Relaxed structures from a DFT study of one Sn atom on free-standing pristine monolayer 1T-PtSe2

They can include metastable forms and reference structures, such as a clean host or a free molecule. Learned potentials proposed many of the starting structures, and made any amorphous part.

A slab (16 Pt, 32 Se and 1 Sn atoms), relaxed in r2SCAN+rVV10:
49
Lattice="14.737 0 0 -7.3685 12.7626 0 0 0 17" pbc="T T F"
Se 4.63 2.671 6.292
Se 8.26 2.672 6.291
Se -0.923 5.836 6.33
Se 2.784 5.868 6.292
Se 6.445 5.85 6.258
Se 10.107 5.868 6.292
Se -2.762 9.043 6.318
Se 0.916 9.043 6.318
Se 4.6 9.012 6.292
Se 8.291 9.012 6.292
Se -4.62 12.239 6.33
Se -0.923 12.228 6.318
Se 2.774 12.239 6.33
Se 0.882 2.639 6.358
Se 12.009 2.638 6.358
Se 6.445 12.274 6.359
Pt 2.777 1.616 7.643
Pt 6.445 1.599 7.636
Pt 10.114 1.616 7.642
Pt 0.944 4.791 7.643
Pt 4.617 4.795 7.62
Pt 8.274 4.795 7.621
Pt 11.947 4.791 7.643
Pt -0.923 7.976 7.645
Pt 2.763 7.976 7.636
Pt 6.445 7.961 7.621
Pt 10.128 7.977 7.636
Pt 4.612 11.144 7.644
Pt 8.278 11.144 7.643
Pt -2.766 11.169 7.646
Pt 0.921 11.169 7.645
Pt 13.814 1.596 7.73
Se 4.612 0.542 8.965
Se 8.279 0.542 8.964
Se 2.783 3.736 8.973
Se 6.446 3.733 8.954
Se 10.108 3.736 8.973
Se -2.777 6.917 8.964
Se 0.931 6.918 8.965
Se 4.611 6.909 8.954
Se 8.28 6.91 8.954
Se -4.61 10.093 8.965
Se -0.923 10.105 8.971
Se 2.764 10.092 8.965
Se 6.446 10.079 8.974
Se 0.976 0.499 9.075
Se 11.915 0.5 9.076
Se -0.923 3.789 9.075
Sn 13.814 1.596 10.742

A slab (16 Pt, 32 Se and 1 Sn atoms), relaxed in r2SCAN+rVV10:
49
Lattice="14.737 0 0 -7.3685 12.7626 0 0 0 17" pbc="T T F"
Se 0.904 2.654 6.243
Se 4.703 2.717 6.186
Se 8.184 2.719 6.184
Se 11.986 2.654 6.243
Se 6.445 5.735 6.186
Se 2.763 5.849 6.245
Se 10.128 5.849 6.245
Se -0.923 5.854 6.243
Se -2.762 9.04 6.242
Se 0.916 9.04 6.243
Se 4.601 9.057 6.243
Se 8.29 9.057 6.242
Se -4.619 12.222 6.242
Se -0.923 12.234 6.245
Se 2.774 12.222 6.243
Se 6.446 12.232 6.243
Pt 2.794 1.615 7.526
Pt 10.096 1.616 7.525
Pt 6.445 7.94 7.526
Pt -0.923 1.601 7.582
Pt 6.445 1.603 7.569
Pt 0.921 4.786 7.567
Pt 4.609 4.784 7.568
Pt 8.282 4.784 7.569
Pt 11.97 4.786 7.567
Pt -0.923 7.978 7.571
Pt 2.763 7.976 7.567
Pt 10.128 7.976 7.567
Pt -6.445 11.166 7.581
Pt -2.765 11.17 7.567
Pt 0.919 11.171 7.567
Pt 4.6 11.166 7.581
Se 4.599 0.547 8.877
Se 8.291 0.547 8.876
Se -0.923 3.731 8.9
Se 2.772 3.713 8.876
Se 6.445 3.724 8.908
Se 10.119 3.713 8.876
Se -2.769 6.912 8.896
Se 0.923 6.912 8.896
Se 4.617 6.91 8.876
Se 8.274 6.91 8.877
Se -4.601 10.101 8.9
Se -0.923 10.109 8.896
Se 2.755 10.101 8.9
Se 0.861 0.499 8.958
Se 12.032 0.498 8.959
Se 6.446 10.172 8.957
Sn 6.447 12.231 10.816

A slab (16 Pt, 32 Se and 1 Sn atoms), relaxed in r2SCAN+rVV10:
49
Lattice="14.737 0 0 -7.3685 12.7626 0 0 0 17" pbc="T T F"
Se 0.896 2.676 6.243
Se 4.551 2.676 6.242
Se 8.353 2.742 6.185
Se 11.837 2.738 6.188
Se 10.091 5.752 6.185
Se -0.962 5.871 6.245
Se 2.724 5.875 6.243
Se 6.41 5.871 6.246
Se -2.8 9.078 6.241
Se 0.884 9.061 6.242
Se 4.563 9.061 6.243
Se 8.247 9.078 6.242
Se -0.973 12.244 6.241
Se 6.419 12.244 6.243
Se -4.645 12.254 6.243
Se 2.724 12.256 6.245
Pt 6.442 1.638 7.524
Pt 13.744 1.637 7.529
Pt 10.092 7.96 7.524
Pt 2.723 1.623 7.581
Pt 10.092 1.624 7.569
Pt 0.879 4.808 7.568
Pt 4.568 4.808 7.568
Pt 8.255 4.806 7.571
Pt 11.929 4.805 7.569
Pt -0.963 7.998 7.567
Pt 2.724 7.999 7.571
Pt 6.41 7.998 7.568
Pt -2.8 11.188 7.581
Pt 0.882 11.192 7.567
Pt 4.565 11.192 7.568
Pt 8.246 11.188 7.581
Se 8.246 0.569 8.875
Se 11.938 0.568 8.878
Se -0.971 3.735 8.878
Se 6.418 3.734 8.877
Se 10.093 3.745 8.909
Se 2.723 3.753 8.9
Se -2.817 6.932 8.875
Se 0.877 6.934 8.896
Se 4.57 6.934 8.896
Se 8.265 6.933 8.877
Se -0.955 10.123 8.899
Se 2.723 10.131 8.896
Se 6.401 10.123 8.9
Se 0.939 0.522 8.956
Se 4.506 0.521 8.958
Se -4.646 10.195 8.958
Sn -4.646 12.254 10.815

A slab (16 Pt, 32 Se and 1 Sn atoms), relaxed in r2SCAN+rVV10:
49
Lattice="14.737 0 0 -7.3685 12.7626 0 0 0 17" pbc="T T F"
Se 4.715 2.714 6.286
Se 8.313 2.663 6.3
Se 6.462 5.841 6.346
Se 10.14 5.827 6.3
Se 8.297 8.918 6.286
Se -0.858 5.82 6.423
Se 2.757 5.819 6.437
Se -2.719 9.018 6.358
Se 0.957 9.019 6.402
Se 4.629 9.06 6.438
Se -4.581 12.216 6.427
Se -0.88 12.203 6.358
Se 2.82 12.191 6.423
Se 12.106 2.582 6.484
Se 0.845 2.561 6.727
Se 6.494 12.346 6.727
Pt 6.498 1.585 7.659
Pt 10.129 1.584 7.686
Pt -2.754 4.794 7.686
Pt 4.647 4.787 7.703
Pt 8.311 4.774 7.652
Pt -4.571 7.938 7.659
Pt 6.467 7.94 7.703
Pt -0.89 7.962 7.719
Pt 2.785 7.964 7.748
Pt -2.714 11.139 7.703
Pt 0.949 11.147 7.719
Pt 2.899 1.626 7.759
Pt 0.94 4.782 7.842
Pt 8.331 11.034 7.76
Pt 4.619 11.153 7.842
Pt 13.682 1.673 8.192
Se 4.735 0.504 9.035
Se 8.304 0.533 9.008
Se 6.492 3.706 8.992
Se 10.133 3.722 8.991
Se -2.757 6.899 9.008
Se 8.326 6.883 8.992
Se -4.516 10.005 9.036
Se -0.892 10.087 9.038
Se 2.858 3.728 9.101
Se 0.944 6.935 9.088
Se 4.636 6.895 9.064
Se 6.49 10.018 9.102
Se 2.756 10.073 9.088
Sn 1.317 0.304 9.241
Se 11.741 0.488 9.226
Se -0.999 3.946 9.226
Se -0.333 1.256 10.714

A slab (16 Pt, 32 Se and 1 Sn atoms), relaxed in r2SCAN+rVV10:
49
Lattice="14.737 0 0 -7.3685 12.7626 0 0 0 17" pbc="T T F"
Se 0.923 2.738 6.132
Se 8.292 2.75 6.219
Se 4.719 2.768 6.15
Se 11.865 2.768 6.151
Se -0.936 5.9 6.223
Se 2.783 5.9 6.223
Se 0.923 9.072 6.203
Se -0.952 12.297 6.175
Se 2.799 12.297 6.175
Se 6.489 5.937 6.333
Se 10.095 5.937 6.333
Se -2.799 9.052 6.335
Se 4.646 9.052 6.334
Se -4.589 12.264 6.276
Se 6.435 12.265 6.276
Se 8.292 9.24 6.844
Pt -0.962 1.687 7.439
Pt 2.809 1.687 7.44
Pt 6.448 1.643 7.537
Pt 10.135 1.643 7.537
Pt 0.923 4.829 7.515
Pt 0.923 11.218 7.491
Pt -2.757 4.814 7.566
Pt 4.604 4.814 7.566
Pt 8.292 4.822 7.64
Pt -0.903 8.008 7.575
Pt 2.75 8.008 7.575
Pt -2.749 11.212 7.6
Pt 4.596 11.212 7.599
Pt -4.521 7.964 7.795
Pt 6.368 7.964 7.795
Sn 0.923 0.127 8.442
Se 8.292 0.559 8.844
Se -0.886 3.727 8.84
Se 2.732 3.727 8.84
Se 4.583 0.618 8.855
Se 12.001 0.618 8.855
Se 6.431 3.736 8.917
Se 10.153 3.736 8.917
Se 0.924 6.928 8.885
Se -0.862 10.163 8.866
Se 2.709 10.163 8.866
Se -2.639 6.863 8.975
Se 4.486 6.863 8.975
Pt 8.292 10.396 9.036
Se 8.292 6.876 9.089
Se -4.098 9.971 9.264
Se 5.944 9.97 9.264
Se -6.447 12.112 10.868

A slab (16 Pt, 32 Se and 1 Sn atoms), relaxed in r2SCAN+rVV10:
49
Lattice="14.737 0 0 -7.3685 12.7626 0 0 0 17" pbc="T T F"
Se 8.287 8.724 6.918
Se -4.332 12.391 6.917
Se 6.172 12.389 6.917
Se 0.919 2.684 7.131
Se 4.639 2.675 7.111
Se 8.288 2.66 7.144
Se 11.938 2.674 7.112
Se 6.45 5.813 7.112
Se 10.125 5.814 7.111
Se -2.744 9.029 7.131
Se 4.582 9.03 7.132
Se -0.893 12.255 7.111
Se 2.732 12.254 7.112
Se -0.918 5.853 7.156
Se 2.756 5.854 7.156
Se 0.919 9.036 7.156
Sn -6.448 11.169 7.616
Pt -0.935 1.625 8.445
Pt 2.773 1.625 8.445
Pt -4.588 7.954 8.445
Pt 6.426 7.953 8.446
Pt -2.734 11.164 8.445
Pt 4.572 11.164 8.447
Pt 6.454 1.602 8.464
Pt 10.121 1.601 8.464
Pt -2.764 4.788 8.471
Pt 0.919 4.792 8.485
Pt 4.602 4.788 8.471
Pt 8.288 4.777 8.464
Pt -0.919 7.975 8.484
Pt 2.757 7.975 8.485
Pt 0.919 11.167 8.471
Se 4.593 0.527 9.779
Se 8.288 0.53 9.797
Se 11.982 0.527 9.779
Se -0.927 3.704 9.792
Se 2.765 3.705 9.792
Se 6.443 3.725 9.797
Se 10.132 3.725 9.797
Se -2.783 6.92 9.792
Se 0.919 6.914 9.819
Se 4.621 6.92 9.793
Se 8.288 6.926 9.78
Se -0.937 10.118 9.792
Se 2.775 10.118 9.793
Se 0.919 0.829 9.98
Se -4.351 9.957 9.979
Se 6.186 9.955 9.983
Pt 8.286 11.167 10.083

A slab (16 Pt, 32 Se and 1 Sn atoms), relaxed in r2SCAN+rVV10:
49
Lattice="14.737 0 0 -7.3685 12.7626 0 0 0 17" pbc="T T F"
Se 11.972 2.645 6.33
Se 0.941 2.676 6.292
Se 4.603 2.659 6.258
Se 8.264 2.677 6.292
Se 2.757 5.823 6.292
Se 6.449 5.821 6.291
Se -0.926 5.852 6.317
Se 10.132 5.852 6.317
Se -2.765 9.038 6.317
Se 0.932 9.048 6.329
Se 8.274 9.049 6.33
Se -4.58 12.243 6.291
Se -0.95 12.243 6.292
Se 4.603 9.084 6.359
Se 2.799 12.21 6.359
Se 6.407 12.21 6.36
Pt -0.898 1.6 7.644
Pt 2.775 1.604 7.62
Pt 6.431 1.605 7.621
Pt 10.105 1.6 7.643
Pt 0.921 4.786 7.635
Pt 4.603 4.771 7.62
Pt 8.285 4.786 7.635
Pt 11.972 4.786 7.644
Pt -0.922 7.978 7.644
Pt 2.77 7.954 7.643
Pt 6.436 7.954 7.643
Pt 10.128 7.978 7.645
Pt -6.434 11.188 7.643
Pt -2.765 11.171 7.635
Pt 0.903 11.188 7.643
Pt 4.603 11.168 7.732
Se 0.941 0.545 8.974
Se 4.603 0.542 8.954
Se 8.266 0.545 8.973
Se -0.911 3.727 8.964
Se 2.769 3.719 8.953
Se 6.437 3.719 8.954
Se 10.118 3.727 8.964
Se -2.765 6.914 8.97
Se 0.922 6.902 8.964
Se 4.603 6.888 8.973
Se 8.284 6.902 8.964
Se -4.599 10.114 8.964
Se -0.932 10.113 8.964
Se 11.972 0.599 9.076
Se 2.703 10.071 9.076
Se 6.502 10.071 9.076
Sn 4.603 11.168 10.742

A slab (16 Pt, 32 Se and 1 Sn atoms), relaxed in r2SCAN+rVV10:
49
Lattice="14.737 0 0 -7.3685 12.7626 0 0 0 17" pbc="T T F"
Pt 4.603 11.168 6.918
Se 4.603 8.743 7.018
Se 2.504 12.38 7.018
Se 6.703 12.381 7.019
Se 11.972 2.648 7.22
Se 0.901 2.654 7.207
Se 4.603 2.66 7.179
Se 8.306 2.654 7.206
Se -0.921 5.849 7.203
Se 10.128 5.849 7.202
Se 2.757 5.869 7.207
Se 6.449 5.869 7.206
Se -2.765 9.044 7.203
Se 0.929 9.047 7.221
Se 8.278 9.047 7.22
Se -4.621 12.219 7.207
Se -0.909 12.219 7.207
Pt 2.766 1.599 8.515
Pt 6.441 1.599 8.514
Pt -2.765 4.797 8.536
Pt 0.92 4.787 8.529
Pt 4.603 4.782 8.514
Pt 8.287 4.786 8.528
Pt -4.598 7.973 8.535
Pt -0.932 7.973 8.536
Pt -2.765 11.169 8.528
Pt -0.904 1.621 8.554
Pt 10.11 1.621 8.553
Pt 2.749 7.948 8.554
Pt 6.457 7.948 8.553
Pt -6.418 11.173 8.554
Pt 0.888 11.173 8.554
Sn 4.604 11.168 9.385
Se 4.604 0.539 9.843
Se 2.767 3.721 9.844
Se 6.441 3.721 9.843
Se 0.94 0.545 9.868
Se 8.267 0.545 9.868
Se -0.928 3.761 9.888
Se 10.134 3.76 9.888
Se -2.765 6.914 9.856
Se 0.885 6.9 9.889
Se 4.604 6.89 9.868
Se 8.322 6.899 9.888
Se -4.577 10.082 9.888
Se -0.953 10.082 9.888
Se 11.972 0.85 10.082
Se 2.487 9.946 10.082
Se 6.72 9.946 10.082

A slab (16 Pt, 32 Se and 1 Sn atoms), relaxed in r2SCAN+rVV10:
49
Lattice="14.737 0 0 -7.3685 12.7626 0 0 0 17" pbc="T T F"
Se 6.589 11.661 6.447
Se 4.744 8.531 6.959
Se 8.348 8.903 7.242
Se 0.894 9.04 7.154
Se -4.618 12.259 7.242
Se 2.588 12.625 7.178
Se 4.564 2.637 7.33
Se 2.733 5.683 7.252
Se -2.775 9.04 7.302
Pt 4.187 10.829 7.335
Se -0.971 12.31 7.251
Se 8.325 2.709 7.432
Se -0.946 5.841 7.413
Se 6.489 5.778 7.358
Se 10.147 5.843 7.449
Se 0.73 2.597 7.564
Se 12.042 2.705 7.68
Pt 2.779 7.886 8.43
Pt -6.382 11.056 8.48
Pt 0.902 11.249 8.479
Pt 4.594 4.744 8.649
Pt 6.482 7.906 8.607
Pt -0.901 8.023 8.617
Pt -2.763 11.197 8.589
Pt 2.725 1.579 8.669
Pt 6.424 1.613 8.664
Pt 0.909 4.809 8.73
Pt -4.58 8.001 8.701
Pt 8.297 4.81 8.775
Pt 10.098 1.704 8.863
Pt -2.75 4.873 8.854
Sn 5.713 12.094 8.879
Pt -0.951 1.759 9.179
Se 2.948 10.171 9.366
Se 4.568 6.908 9.889
Se 0.979 7.02 9.919
Se -4.598 10.177 9.932
Se -0.872 10.161 9.876
Se 4.591 0.528 9.952
Se 8.223 0.5 9.99
Se 2.761 3.707 10.009
Se 6.421 3.72 10.042
Se 0.994 0.412 10.063
Se 8.295 6.977 10.057
Se -2.702 7.051 10.075
Se 6.682 9.976 10.068
Se 10.116 3.826 10.197
Se -0.871 4.118 10.32
Se 11.767 0.86 10.553

A slab (16 Pt, 32 Se and 1 Sn atoms), relaxed in r2SCAN+rVV10:
49
Lattice="14.737 0 0 -7.3685 12.7626 0 0 0 17" pbc="T T F"
Se 8.262 2.663 6.3
Se 11.86 2.713 6.286
Se 6.435 5.827 6.3
Se 10.113 5.841 6.345
Se 8.278 8.918 6.286
Se -0.919 5.819 6.437
Se 2.696 5.82 6.423
Se 0.881 9.019 6.402
Se 4.557 9.018 6.358
Se -2.79 9.06 6.437
Se -0.982 12.191 6.423
Se 2.718 12.203 6.359
Se 6.419 12.217 6.428
Se 4.469 2.582 6.483
Se 0.993 2.562 6.727
Se -4.656 12.345 6.727
Pt 6.446 1.583 7.687
Pt 10.077 1.585 7.659
Pt 4.592 4.794 7.686
Pt 8.264 4.773 7.652
Pt 11.928 4.787 7.702
Pt 6.409 7.937 7.659
Pt 10.108 7.94 7.702
Pt -0.946 7.964 7.748
Pt 2.728 7.962 7.72
Pt 0.889 11.147 7.72
Pt 4.553 11.139 7.703
Pt 13.676 1.626 7.759
Pt 0.898 4.782 7.842
Pt 8.244 11.034 7.759
Pt -2.78 11.153 7.842
Pt 2.893 1.673 8.192
Se 8.271 0.533 9.008
Se 11.84 0.504 9.036
Se 6.442 3.722 8.991
Se 10.083 3.706 8.992
Se 4.595 6.899 9.008
Se 8.249 6.883 8.992
Se 6.355 10.005 9.036
Se 2.731 10.087 9.039
Se -1.021 3.729 9.101
Se -2.798 6.895 9.064
Se 0.894 6.935 9.088
Se -4.651 10.017 9.101
Se -0.918 10.072 9.088
Sn 0.524 0.305 9.239
Se 4.833 0.488 9.226
Se 2.837 3.946 9.226
Se 2.171 1.258 10.714

A slab (16 Pt, 32 Se and 1 Sn atoms), relaxed in r2SCAN+rVV10:
49
Lattice="14.737 0 0 -7.3685 12.7626 0 0 0 17" pbc="T T F"
Se 6.061 12.218 6.446
Se 11.654 2.903 6.677
Se 2.666 12.272 6.802
Se 1.062 2.664 6.936
Se 8.2 2.784 6.924
Se -0.973 12.27 6.941
Se -4.379 12.372 6.932
Se -0.908 5.842 6.99
Se 2.76 5.838 7.047
Se 0.911 9.018 6.957
Se 4.6 8.968 7.01
Se 4.545 2.704 7.066
Se 6.422 5.922 7.124
Se 10.067 5.956 7.08
Se -2.778 9.008 7.11
Se 8.322 9.235 7.631
Pt 13.659 1.654 7.819
Pt 10.064 1.652 8.144
Pt 4.494 11.194 8.136
Sn -6.698 12.592 8.125
Pt 0.904 11.189 8.224
Pt 6.438 1.632 8.298
Pt 0.916 4.746 8.329
Pt 11.948 4.79 8.268
Pt -0.89 7.948 8.35
Pt 2.736 7.967 8.336
Pt 4.58 4.804 8.41
Pt 8.259 4.828 8.383
Pt -2.684 11.165 8.391
Pt 2.892 1.599 8.519
Pt 6.367 8.002 8.52
Pt -4.52 7.947 8.569
Se 11.968 0.617 9.318
Se -0.963 3.529 9.434
Se 8.303 0.544 9.549
Se 10.127 3.699 9.586
Se -0.838 10.106 9.641
Se 2.738 10.162 9.567
Se 6.442 3.714 9.697
Se -2.634 6.806 9.746
Se 0.919 6.869 9.668
Se 4.512 6.912 9.748
Pt 8.373 10.636 9.663
Se 4.754 0.516 9.757
Se 2.733 3.727 9.758
Se 8.276 6.893 9.845
Se 6.017 10.151 9.821
Se -4.095 9.972 10.039
Se 1.492 0.371 10.554

A slab (16 Pt, 32 Se and 1 Sn atoms), relaxed in r2SCAN+rVV10:
49
Lattice="14.737 0 0 -7.3685 12.7626 0 0 0 17" pbc="T T F"
Se 11.727 2.764 6.385
Se 8.268 2.649 6.51
Se 10.098 5.818 6.511
Se 4.526 2.617 6.605
Se -0.917 5.794 6.574
Se 2.741 5.797 6.594
Se 6.399 5.841 6.566
Se -2.755 9.008 6.571
Se 0.926 9.001 6.57
Se 4.608 9.03 6.594
Se 8.254 9.075 6.606
Se -0.921 12.184 6.571
Se 2.781 12.199 6.574
Se -4.591 12.185 6.701
Se 0.896 2.515 6.783
Se 6.527 12.269 6.783
Pt 8.254 4.769 7.849
Pt 6.437 1.568 7.861
Pt 10.069 1.596 7.859
Pt 0.928 4.736 7.942
Pt 4.585 4.754 7.918
Pt 11.909 4.785 7.86
Pt -0.915 7.929 7.896
Pt 2.759 7.942 7.903
Pt 10.118 7.944 7.861
Pt 6.433 7.955 7.918
Pt -2.724 11.108 7.944
Pt 0.933 11.13 7.896
Pt 4.62 11.131 7.942
Pt 13.657 1.65 7.956
Pt 2.818 1.522 8.065
Pt -6.389 11.101 8.065
Se 8.262 0.506 9.209
Se 6.445 3.687 9.201
Se 10.079 3.716 9.175
Se -2.786 6.895 9.209
Se 0.925 6.883 9.231
Se 4.598 6.88 9.242
Se 8.287 6.878 9.201
Se -0.881 10.044 9.235
Se 2.759 10.06 9.231
Se 4.723 0.459 9.301
Se 11.826 0.481 9.267
Se 2.77 3.704 9.304
Se -0.982 3.82 9.268
Se -4.516 9.982 9.301
Se 6.435 10.051 9.304
Se 1.575 0.118 9.733
Sn -0.613 1.381 10.615

A slab (16 Pt, 32 Se and 1 Sn atoms), relaxed in r2SCAN+rVV10:
49
Lattice="14.737 0 0 -7.3685 12.7626 0 0 0 17" pbc="T T F"
Pt 13.835 1.554 6.918
Se 1.196 2.771 7.018
Se 11.736 2.77 7.018
Se 6.465 11.893 7.018
Se 4.61 2.609 7.207
Se 8.322 2.608 7.207
Se -0.903 5.802 7.221
Se 2.763 5.806 7.208
Se 6.466 5.811 7.179
Se 10.169 5.806 7.207
Se -2.747 9.002 7.203
Se 0.941 9.002 7.203
Se 4.619 9.019 7.207
Se 8.312 9.02 7.207
Se -4.598 12.199 7.22
Se -0.903 12.196 7.203
Se 2.792 12.199 7.22
Pt 6.466 1.559 8.528
Pt 4.628 4.751 8.514
Pt 8.304 4.751 8.514
Pt -0.903 7.95 8.537
Pt 2.782 7.938 8.529
Pt 6.466 7.933 8.514
Pt 10.149 7.938 8.528
Pt -2.737 11.125 8.536
Pt 0.93 11.125 8.536
Pt 2.812 1.563 8.553
Pt 10.12 1.562 8.553
Pt 0.959 4.774 8.554
Pt 11.973 4.773 8.554
Pt 4.612 11.099 8.553
Pt 8.319 11.1 8.553
Sn 13.834 1.558 9.385
Se 6.466 3.691 9.843
Se 4.628 6.872 9.844
Se 8.303 6.872 9.843
Se 4.653 0.472 9.888
Se 8.278 0.472 9.888
Se 2.802 3.697 9.868
Se 10.13 3.696 9.868
Se -2.74 6.913 9.889
Se 0.934 6.913 9.889
Se 6.466 10.041 9.867
Se -4.553 10.051 9.888
Se -0.903 10.067 9.856
Se 2.747 10.052 9.888
Se 1.214 0.335 10.082
Se 11.718 0.335 10.081
Se -0.902 4.001 10.082

A slab (16 Pt, 32 Se and 1 Sn atoms), relaxed in r2SCAN+rVV10:
49
Lattice="14.737 0 0 -7.3685 12.7626 0 0 0 17" pbc="T T F"
Se 8.289 8.767 6.385
Se 6.461 5.825 6.509
Se 10.119 5.823 6.507
Se 4.561 2.598 6.604
Se 8.289 2.61 6.563
Se 12.018 2.599 6.603
Se -0.912 5.861 6.57
Se 2.755 5.861 6.569
Se -2.775 9.059 6.57
Se 0.922 9.052 6.567
Se 4.62 9.06 6.571
Se -0.945 12.227 6.591
Se 2.789 12.226 6.591
Se 0.922 2.683 6.7
Se -4.709 12.269 6.781
Se 6.554 12.27 6.781
Pt 8.29 4.752 7.847
Pt 6.443 1.582 7.916
Pt 10.137 1.582 7.916
Pt 0.922 4.838 7.942
Pt 4.609 4.78 7.86
Pt 11.971 4.779 7.86
Pt 6.45 7.91 7.859
Pt 10.131 7.91 7.857
Pt -0.926 7.994 7.894
Pt 2.77 7.994 7.894
Pt -2.769 11.186 7.939
Pt 0.922 11.169 7.9
Pt 4.614 11.187 7.939
Pt 8.291 10.99 7.956
Pt -0.918 1.669 8.063
Pt 2.76 1.667 8.064
Se 8.29 0.529 9.239
Se 6.448 3.726 9.2
Se 10.132 3.726 9.2
Se -2.759 6.891 9.207
Se 4.601 6.891 9.207
Se 8.291 6.859 9.173
Se 0.922 6.967 9.233
Se -0.912 10.11 9.228
Se 2.756 10.11 9.228
Se 4.626 0.535 9.302
Se 11.953 0.536 9.301
Se -0.949 3.85 9.3
Se 2.792 3.849 9.299
Se -4.516 9.987 9.264
Se 6.361 9.991 9.267
Se 0.92 1.29 9.73
Sn -6.447 11.528 10.615

A slab (16 Pt, 32 Se and 1 Sn atoms), relaxed in r2SCAN+rVV10:
49
Lattice="14.737 0 0 -7.3685 12.7626 0 0 0 17" pbc="T T F"
Sn -6.146 11.344 6.385
Se -3.959 12.609 7.268
Se 0.901 2.672 7.697
Se 4.687 2.741 7.701
Se 8.218 8.901 7.733
Se -2.764 9.019 7.695
Se 6.292 12.244 7.729
Se -0.81 12.264 7.7
Se 8.321 2.679 7.766
Se 11.961 2.663 7.769
Se -0.937 5.842 7.758
Se 2.753 5.845 7.799
Se 6.415 5.829 7.792
Se 10.127 5.839 7.769
Se 0.91 9.037 7.799
Se 4.545 9.007 7.826
Se 2.727 12.217 7.791
Pt 2.814 1.623 8.937
Pt -2.716 11.201 8.934
Pt 8.121 11.072 9.042
Pt -0.915 1.592 9.058
Pt 6.478 1.615 9.058
Pt 10.135 1.593 9.104
Pt 0.898 4.769 9.082
Pt 4.583 4.779 9.14
Pt 8.287 4.793 9.104
Pt 11.961 4.781 9.097
Pt 6.375 7.938 9.142
Pt -4.607 7.986 9.057
Pt -0.95 7.969 9.081
Pt 4.535 11.127 9.14
Pt 0.903 11.155 9.139
Pt 2.72 7.954 9.151
Se 0.992 0.453 10.217
Se -4.639 10.208 10.215
Se 4.612 0.537 10.3
Se 8.281 0.539 10.43
Se 11.984 0.523 10.426
Se 2.718 3.649 10.397
Se -0.927 3.692 10.406
Se 6.448 3.715 10.43
Se 10.128 3.722 10.431
Se -2.793 6.926 10.406
Se 0.864 6.883 10.434
Se 8.286 6.928 10.427
Se -1.01 10.106 10.395
Se 4.562 6.905 10.492
Se 2.735 10.075 10.489
Se 6.196 9.961 10.615

A slab (16 Pt and 32 Se atoms), relaxed in r2SCAN+rVV10:
48
Lattice="14.737 0 0 -7.3685 12.7626 0 0 0 17" pbc="T T F"
Se 8.287 8.765 6.987
Se -4.367 12.37 6.986
Se 6.207 12.369 6.987
Se 0.919 2.641 7.125
Se 4.588 2.642 7.128
Se 11.989 2.641 7.128
Se 8.288 2.66 7.125
Se -0.929 5.847 7.13
Se 2.767 5.847 7.13
Se 6.454 5.874 7.128
Se 10.121 5.875 7.128
Se 0.919 9.048 7.13
Se -2.782 9.051 7.125
Se 4.62 9.051 7.126
Se -0.947 12.228 7.127
Se 2.786 12.227 7.128
Pt 0.919 4.78 8.448
Pt -0.929 7.981 8.447
Pt 2.767 7.981 8.448
Pt 2.744 1.567 8.453
Pt 6.435 1.591 8.452
Pt 10.14 1.591 8.452
Pt 13.831 1.566 8.453
Pt 4.605 4.786 8.457
Pt 8.288 4.799 8.452
Pt 11.97 4.786 8.456
Pt -4.624 8.008 8.453
Pt 6.462 8.007 8.454
Pt -2.799 11.168 8.453
Pt 0.919 11.17 8.456
Pt 4.638 11.169 8.454
Se 4.59 0.525 9.789
Se 8.288 0.535 9.774
Se 11.985 0.525 9.789
Se -0.909 3.718 9.795
Se 2.747 3.718 9.795
Se 6.447 3.723 9.774
Se 10.128 3.722 9.774
Se -2.762 6.929 9.795
Se 0.919 6.914 9.767
Se 4.6 6.929 9.796
Se 8.288 6.931 9.789
Se -0.934 10.095 9.795
Se 2.772 10.095 9.796
Se 0.919 0.762 10.01
Se -4.409 9.991 10.01
Se 6.244 9.989 10.014
Pt 8.286 11.167 9.965
